Relaxed structures: Fd-3m HfMo2(111) on Im-3m W(111)

3 cells of HfMo2(111) on 4 of W(111), with [11-2] along [10-1]; the film is strained by −3.2% and −3.2% in the plane and +2.8% along its normal. The learned potential PET-MAD placed the film on the substrate, for up to three pairs of terminations. DFT then relaxed up to 6 Å on each side of the interface, with the rest of the substrate held and the rest of the film rigid, and the same atoms of each slab alone.

The interface (18 Hf, 36 Mo and 52 W atoms), relaxed in r2SCAN+rVV10:
106
Lattice="8.9346 0 0 -4.4673 7.7376 0 0 0 38.4" pbc="T T F"
W -2.229 3.865 7.166
W 2.238 3.865 7.166
W -4.463 7.734 7.166
W 0.005 7.734 7.166
W 2.24 1.286 7.897
W 6.708 1.286 7.897
W 0.007 5.154 7.897
W 4.474 5.154 7.897
W 0.004 2.573 8.684
W 4.471 2.573 8.684
W -2.229 6.442 8.684
W 2.238 6.442 8.684
W -2.23 3.867 9.654
W 2.238 3.867 9.654
W -4.463 7.735 9.654
W 0.004 7.735 9.654
W 2.237 1.288 10.57
W 6.704 1.288 10.57
W 0.003 5.157 10.57
W 4.47 5.157 10.57
W 0.002 2.579 11.48
W 4.469 2.579 11.48
W -2.232 6.447 11.48
W 2.235 6.447 11.48
W 0 0 12.403
W 4.467 0 12.403
W -2.234 3.869 12.403
W 2.234 3.869 12.403
W 2.235 1.29 13.339
W 6.704 1.286 13.327
W 0.003 5.157 13.327
W 4.471 5.156 13.326
W 0 2.576 14.222
W 4.478 2.578 14.223
W -2.228 6.439 14.22
W 2.241 6.444 14.254
W -2.227 3.864 15.148
W 2.242 3.878 15.127
W 0.017 7.728 15.124
W 4.463 7.726 15.127
W 2.245 1.28 16.049
W 4.479 5.153 16.049
W 6.708 1.279 16.05
W 0.013 5.149 16.05
W 0.017 2.583 16.915
W 4.486 2.557 16.92
W -2.23 6.437 16.919
W 2.243 6.436 17.056
W 0.052 0.016 17.797
W 4.424 0.013 17.798
W 2.253 3.804 17.791
W -2.216 3.857 17.931
Mo 6.804 1.373 18.797
Mo 4.523 5.027 18.808
Mo -0.101 5.165 18.811
Mo 0.08 2.506 19.647
Mo 4.453 2.549 19.646
Mo -2.184 6.505 19.639
Mo 1.965 4.497 20.162
Mo 4.085 7.152 20.164
Mo 0.736 7.643 20.16
Hf -2.209 3.859 21.093
Hf 2.259 1.287 21.437
Mo 8.161 1.316 21.789
Mo 3.795 3.878 21.802
Mo -0.738 6.387 21.792
Hf 2.249 6.431 21.96
Hf 5.192 1.346 22.603
Hf 0.727 3.799 22.605
Hf -3.633 6.451 22.608
Mo 2.989 0.002 24.189
Mo 0.753 1.291 24.192
Mo -1.484 2.582 24.17
Mo 2.997 2.583 24.195
Mo 5.247 3.879 24.168
Mo -1.471 5.142 24.174
Mo 7.468 0.039 24.276
Mo 3.026 5.125 24.275
Mo 0.711 6.443 24.271
Hf 5.224 1.295 25.921
Hf 0.757 3.874 25.921
Hf -3.711 6.454 25.921
Mo 2.245 1.293 26.466
Mo -2.222 3.872 26.466
Mo 2.245 6.452 26.466
Hf -0.733 1.297 27.01
Hf 3.734 3.877 27.01
Hf -0.733 6.456 27.01
Mo 1.501 0.003 28.68
Mo 5.97 0.004 28.68
Mo 3.737 1.294 28.679
Mo 1.502 2.583 28.68
Mo 5.968 2.582 28.68
Mo -0.73 3.873 28.679
Mo -2.965 5.162 28.68
Mo 1.501 5.161 28.68
Mo 3.737 6.452 28.679
Hf -0.73 1.298 30.336
Hf 3.737 3.877 30.336
Hf -0.73 6.456 30.336
Mo 5.224 1.295 30.895
Mo 0.757 3.874 30.895
Mo -3.71 6.453 30.895
Hf 2.243 1.3 31.334
Hf -2.224 3.879 31.334
Hf 2.243 6.458 31.334

The strained slab of Fd-3m HfMo2(111) alone (18 Hf and 36 Mo atoms), relaxed in r2SCAN+rVV10:
54
Lattice="8.9346 0 0 -4.4673 7.7376 0 0 0 25.6" pbc="T T F"
Mo 6.661 1.377 7.001
Mo 4.413 2.501 7.014
Mo 0.118 2.563 7.023
Mo 2.194 3.956 7.002
Mo -0.054 5.079 7.013
Mo 4.586 5.143 7.022
Mo -2.272 6.535 7.001
Mo 0.118 7.722 7.023
Mo 4.413 7.658 7.013
Hf 2.243 1.292 8.585
Hf -2.224 3.871 8.585
Hf 2.243 6.45 8.585
Mo -0.741 1.289 9.209
Mo 3.726 3.868 9.209
Mo -0.741 6.448 9.209
Hf 5.219 1.296 9.713
Hf 0.752 3.875 9.713
Hf -3.715 6.455 9.713
Mo 2.987 0.007 11.412
Mo 7.452 0.001 11.418
Mo 0.762 1.294 11.41
Mo -1.48 2.586 11.412
Mo 2.985 2.58 11.418
Mo 5.229 3.873 11.41
Mo -1.483 5.159 11.418
Mo 2.987 5.165 11.412
Mo 0.762 6.452 11.41
Hf 5.221 1.289 13.113
Hf 0.754 3.868 13.113
Hf -3.713 6.447 13.113
Mo 2.243 1.287 13.658
Mo -2.225 3.866 13.658
Mo 2.243 6.445 13.658
Hf -0.736 1.291 14.202
Hf 3.732 3.87 14.202
Hf -0.736 6.449 14.202
Mo 3.735 1.287 15.871
Mo 1.5 2.577 15.872
Mo 5.966 2.575 15.872
Mo -0.732 3.867 15.871
Mo -2.967 5.156 15.872
Mo 1.498 5.154 15.872
Mo 3.735 6.446 15.871
Mo -2.969 7.734 15.872
Mo 1.5 7.735 15.872
Hf -0.732 1.291 17.528
Hf 3.735 3.871 17.528
Hf -0.732 6.45 17.528
Mo 5.222 1.288 18.087
Mo 0.755 3.868 18.087
Mo -3.713 6.447 18.087
Hf 2.24 1.293 18.527
Hf -2.227 3.873 18.527
Hf 2.24 6.452 18.527

The interface (18 Hf, 36 Mo and 52 W atoms), relaxed in r2SCAN+rVV10:
106
Lattice="8.9346 0 0 -4.4673 7.7376 0 0 0 38.4" pbc="T T F"
W -2.229 3.865 7.132
W 2.238 3.865 7.132
W -4.463 7.734 7.132
W 0.005 7.734 7.132
W 2.24 1.286 7.862
W 6.708 1.286 7.862
W 0.007 5.154 7.862
W 4.474 5.154 7.862
W 0.004 2.573 8.65
W 4.471 2.573 8.65
W -2.229 6.442 8.65
W 2.238 6.442 8.65
W -2.23 3.867 9.62
W 2.238 3.867 9.62
W -4.463 7.735 9.62
W 0.004 7.735 9.62
W 2.237 1.288 10.536
W 6.704 1.288 10.536
W 0.003 5.157 10.536
W 4.47 5.157 10.536
W 0.002 2.579 11.445
W 4.469 2.579 11.445
W -2.232 6.447 11.445
W 2.235 6.447 11.445
W 0 0 12.368
W 4.467 0 12.368
W -2.234 3.869 12.368
W 2.234 3.869 12.368
W 2.233 1.289 13.294
W 6.707 1.288 13.296
W 0.004 5.159 13.296
W 4.471 5.162 13.294
W 0.006 2.578 14.181
W 4.47 2.578 14.189
W -2.228 6.448 14.189
W 2.239 6.444 14.181
W -2.23 3.876 15.104
W 2.24 3.87 15.108
W -4.452 7.735 15.124
W -0.004 7.735 15.105
W 2.228 1.288 16.009
W 6.731 1.269 15.96
W 0.015 5.154 15.986
W 4.474 5.171 16.006
W 4.457 2.584 16.905
W 2.24 6.433 16.946
W 0.026 2.591 16.957
W -2.219 6.448 16.957
W 4.422 0.02 17.821
W 2.275 3.865 17.822
W 6.673 3.902 17.797
W -4.349 7.679 17.889
Hf 6.778 1.213 18.677
Mo 4.467 5.263 18.846
Mo 2.16 1.252 18.882
Hf 0.016 5.184 18.863
Hf 4.406 2.644 19.647
Mo 0.131 2.551 19.793
Mo -2.243 6.414 19.883
Mo 2.291 6.383 19.878
Mo -2.204 3.882 20.471
Mo -0.103 7.699 20.543
Mo 2.161 3.935 20.57
Mo 6.708 1.444 21.136
Hf 4.528 7.59 21.484
Hf -0.063 5.017 22.076
Hf 4.369 2.432 22.423
Mo 1.423 2.366 22.466
Mo 5.83 5.058 22.464
Mo 1.458 7.494 22.637
Hf 2.937 5.035 23.226
Hf -1.609 7.531 23.189
Hf 7.46 2.509 23.352
Mo 0.692 1.148 24.874
Mo 5.159 1.147 24.873
Mo 2.926 2.437 24.873
Mo 0.692 3.726 24.873
Mo 5.159 3.727 24.874
Mo -1.542 5.016 24.873
Mo 0.692 6.306 24.874
Mo 5.159 6.306 24.873
Mo 2.926 7.595 24.873
Hf 7.394 2.438 26.515
Hf 2.927 5.018 26.515
Hf -1.54 7.597 26.515
Mo 4.416 2.436 27.093
Mo -0.051 5.015 27.093
Mo 4.416 7.594 27.093
Hf 1.438 2.44 27.63
Hf 5.905 5.019 27.63
Hf 1.438 7.598 27.63
Mo 8.148 1.136 29.303
Mo 3.679 1.16 29.302
Mo 5.893 2.438 29.299
Mo -0.788 3.74 29.302
Mo 3.68 3.715 29.303
Mo 1.425 5.017 29.299
Mo -0.787 6.295 29.303
Mo 3.679 6.319 29.302
Mo -3.042 7.597 29.299
Hf 1.437 2.442 30.844
Hf 5.904 5.021 30.844
Hf 1.437 7.6 30.844
Mo 7.388 2.441 31.331
Mo 2.921 5.02 31.331
Mo -1.546 7.599 31.331

The strained slab of Fd-3m HfMo2(111) alone (18 Hf and 36 Mo atoms), relaxed in r2SCAN+rVV10:
54
Lattice="8.9346 0 0 -4.4673 7.7376 0 0 0 25.6" pbc="T T F"
Hf 4.361 2.485 6.616
Hf -0.106 5.064 6.616
Hf 4.361 7.643 6.616
Mo 2.134 1.178 8.01
Mo 6.602 1.207 8.04
Mo -0.124 2.481 8.01
Mo 2.134 3.786 8.04
Mo 6.601 3.757 8.01
Mo 4.343 5.06 8.01
Mo 2.134 6.336 8.01
Mo -2.333 6.365 8.04
Mo -0.124 7.64 8.01
Hf 4.365 2.49 9.702
Hf -0.103 5.069 9.702
Hf 4.365 7.649 9.702
Mo 1.383 2.484 10.299
Mo 5.85 5.063 10.299
Mo 1.383 7.642 10.299
Hf 7.342 2.489 10.818
Hf 2.875 5.068 10.818
Hf -1.592 7.647 10.818
Mo 0.646 1.207 12.52
Mo 5.113 1.207 12.519
Mo 2.88 2.496 12.519
Mo 0.646 3.786 12.519
Mo 5.114 3.787 12.52
Mo -1.587 5.075 12.519
Mo 0.646 6.366 12.52
Mo 5.113 6.365 12.519
Mo 2.88 7.655 12.519
Hf 7.349 2.498 14.16
Hf 2.881 5.077 14.16
Hf -1.586 7.656 14.16
Mo 4.371 2.496 14.739
Mo -0.096 5.075 14.739
Mo 4.371 7.654 14.739
Hf 1.392 2.499 15.276
Hf 5.859 5.078 15.276
Hf 1.392 7.657 15.276
Mo 3.634 1.22 16.948
Mo 8.102 1.196 16.948
Mo 5.847 2.498 16.945
Mo -0.834 3.799 16.948
Mo 3.635 3.775 16.948
Mo 1.38 5.077 16.945
Mo -0.832 6.354 16.948
Mo 3.634 6.378 16.948
Mo -3.087 7.656 16.945
Hf 1.391 2.501 18.49
Hf 5.858 5.08 18.49
Hf 1.391 7.66 18.49
Mo 7.343 2.5 18.977
Mo 2.875 5.08 18.977
Mo -1.592 7.659 18.977

The interface (18 Hf, 36 Mo and 52 W atoms), relaxed in r2SCAN+rVV10:
106
Lattice="8.9346 0 0 -4.4673 7.7376 0 0 0 38.4" pbc="T T F"
W -2.229 3.865 7.364
W 2.238 3.865 7.364
W -4.463 7.734 7.364
W 0.005 7.734 7.364
W 2.24 1.286 8.095
W 6.708 1.286 8.095
W 0.007 5.154 8.095
W 4.474 5.154 8.095
W 0.004 2.573 8.882
W 4.471 2.573 8.882
W -2.229 6.442 8.882
W 2.238 6.442 8.882
W -2.23 3.867 9.852
W 2.238 3.867 9.852
W -4.463 7.735 9.852
W 0.004 7.735 9.852
W 2.237 1.288 10.768
W 6.704 1.288 10.768
W 0.003 5.157 10.768
W 4.47 5.157 10.768
W 0.002 2.579 11.678
W 4.469 2.579 11.678
W -2.232 6.447 11.678
W 2.235 6.447 11.678
W 0 0 12.6
W 4.467 0 12.6
W -2.234 3.869 12.6
W 2.234 3.869 12.6
W 2.239 1.285 13.525
W 6.706 1.296 13.523
W 0.003 5.154 13.525
W 4.47 5.154 13.527
W 0.013 2.585 14.431
W 4.471 2.576 14.42
W -2.221 6.447 14.411
W 2.232 6.449 14.414
W 0.005 0.01 15.303
W 4.471 0.013 15.325
W 2.228 3.847 15.321
W -2.225 3.876 15.322
W 6.725 1.325 16.242
W 4.439 5.122 16.247
W 2.247 1.292 16.255
W 0.026 5.14 16.259
W 2.216 6.428 17.073
W -2.196 6.476 17.107
W 4.502 2.558 17.159
W -0.025 2.552 17.266
W 4.431 7.636 17.883
W 2.188 3.727 18.021
W -2.297 4.103 17.952
W 0.19 7.718 18.046
Mo -0.235 5.391 19.242
Hf 2.417 0.67 19.389
Hf 6.822 2.119 19.426
Mo 4.03 3.028 19.785
Hf 2.603 5.733 19.752
Mo 8.583 0.324 20.257
Hf 5.614 5.468 20.419
Hf 0.943 2.993 20.574
Hf 5.321 0.207 20.862
Mo -1.256 4.136 22.121
Mo 5.444 2.871 22.224
Mo 3.268 4.167 22.219
Mo 0.943 5.417 22.224
Mo -1.26 6.67 22.171
Mo 1.058 0.299 22.321
Mo 3.208 1.637 22.26
Mo 7.677 1.598 22.369
Mo 3.252 6.714 22.415
Hf 0.989 2.894 23.926
Hf 5.508 5.418 23.91
Hf 5.423 0.265 23.982
Mo 2.469 0.284 24.524
Mo 6.945 2.852 24.519
Mo 2.49 5.439 24.532
Hf 8.442 0.285 25.1
Hf 3.974 2.864 25.1
Hf -0.493 5.443 25.1
Mo 3.975 0.276 26.746
Mo 1.747 1.573 26.748
Mo 6.204 1.573 26.748
Mo -0.492 2.856 26.746
Mo 1.737 4.152 26.748
Mo 6.214 4.152 26.748
Mo 3.976 5.435 26.746
Mo -2.73 6.732 26.748
Mo 1.747 6.731 26.748
Hf 8.444 0.284 28.416
Hf 3.976 2.863 28.416
Hf -0.491 5.442 28.416
Mo 5.468 0.282 28.959
Mo 1.001 2.861 28.959
Mo 5.468 5.44 28.959
Hf 2.487 0.282 29.506
Hf 6.954 2.861 29.506
Hf 2.487 5.44 29.506
Mo 7.01 0.515 31.13
Mo 0.437 1.431 31.118
Mo 4.498 1.495 31.12
Mo 2.543 3.094 31.13
Mo 4.904 4.01 31.118
Mo 0.031 4.074 31.12
Mo -1.925 5.673 31.13
Mo 0.437 6.589 31.118
Mo 4.498 6.653 31.12

The strained slab of Fd-3m HfMo2(111) alone (18 Hf and 36 Mo atoms), relaxed in r2SCAN+rVV10:
54
Lattice="8.9346 0 0 -4.4673 7.7376 0 0 0 25.6" pbc="T T F"
Hf 2.487 0.308 7.028
Hf 6.955 2.887 7.029
Hf 2.488 5.466 7.027
Mo 8.444 0.296 7.401
Mo 3.977 2.876 7.4
Mo -0.489 5.456 7.401
Hf 5.458 0.293 8.066
Hf 0.99 2.872 8.066
Hf 5.458 5.451 8.067
Mo 0.996 0.303 9.683
Mo 3.226 1.59 9.682
Mo 7.694 1.592 9.685
Mo 5.463 2.882 9.684
Mo -1.241 4.169 9.683
Mo 3.227 4.171 9.684
Mo 0.996 5.462 9.683
Mo 3.226 6.748 9.681
Mo -1.24 6.751 9.684
Hf 5.462 0.304 11.348
Hf 0.995 2.883 11.348
Hf 5.462 5.462 11.348
Mo 2.487 0.306 11.926
Mo 6.954 2.885 11.926
Mo 2.487 5.465 11.926
Hf 8.441 0.31 12.502
Hf 3.974 2.889 12.502
Hf -0.493 5.468 12.502
Mo 3.975 0.301 14.149
Mo -0.492 2.88 14.149
Mo 3.975 5.46 14.149
Mo 1.746 1.597 14.15
Mo 6.204 1.598 14.151
Mo 1.737 4.177 14.151
Mo 6.213 4.177 14.15
Mo -2.731 6.756 14.151
Mo 1.746 6.756 14.15
Hf 8.443 0.309 15.819
Hf 3.976 2.888 15.819
Hf -0.491 5.467 15.819
Mo 5.468 0.307 16.362
Mo 1 2.886 16.362
Mo 5.468 5.465 16.362
Hf 2.486 0.307 16.909
Hf 6.954 2.886 16.909
Hf 2.486 5.465 16.909
Mo 7.01 0.54 18.532
Mo 0.437 1.456 18.52
Mo 4.498 1.52 18.523
Mo 2.542 3.119 18.532
Mo 4.904 4.035 18.52
Mo 0.03 4.099 18.523
Mo -1.925 5.698 18.532
Mo 0.437 6.614 18.52
Mo 4.498 6.678 18.523
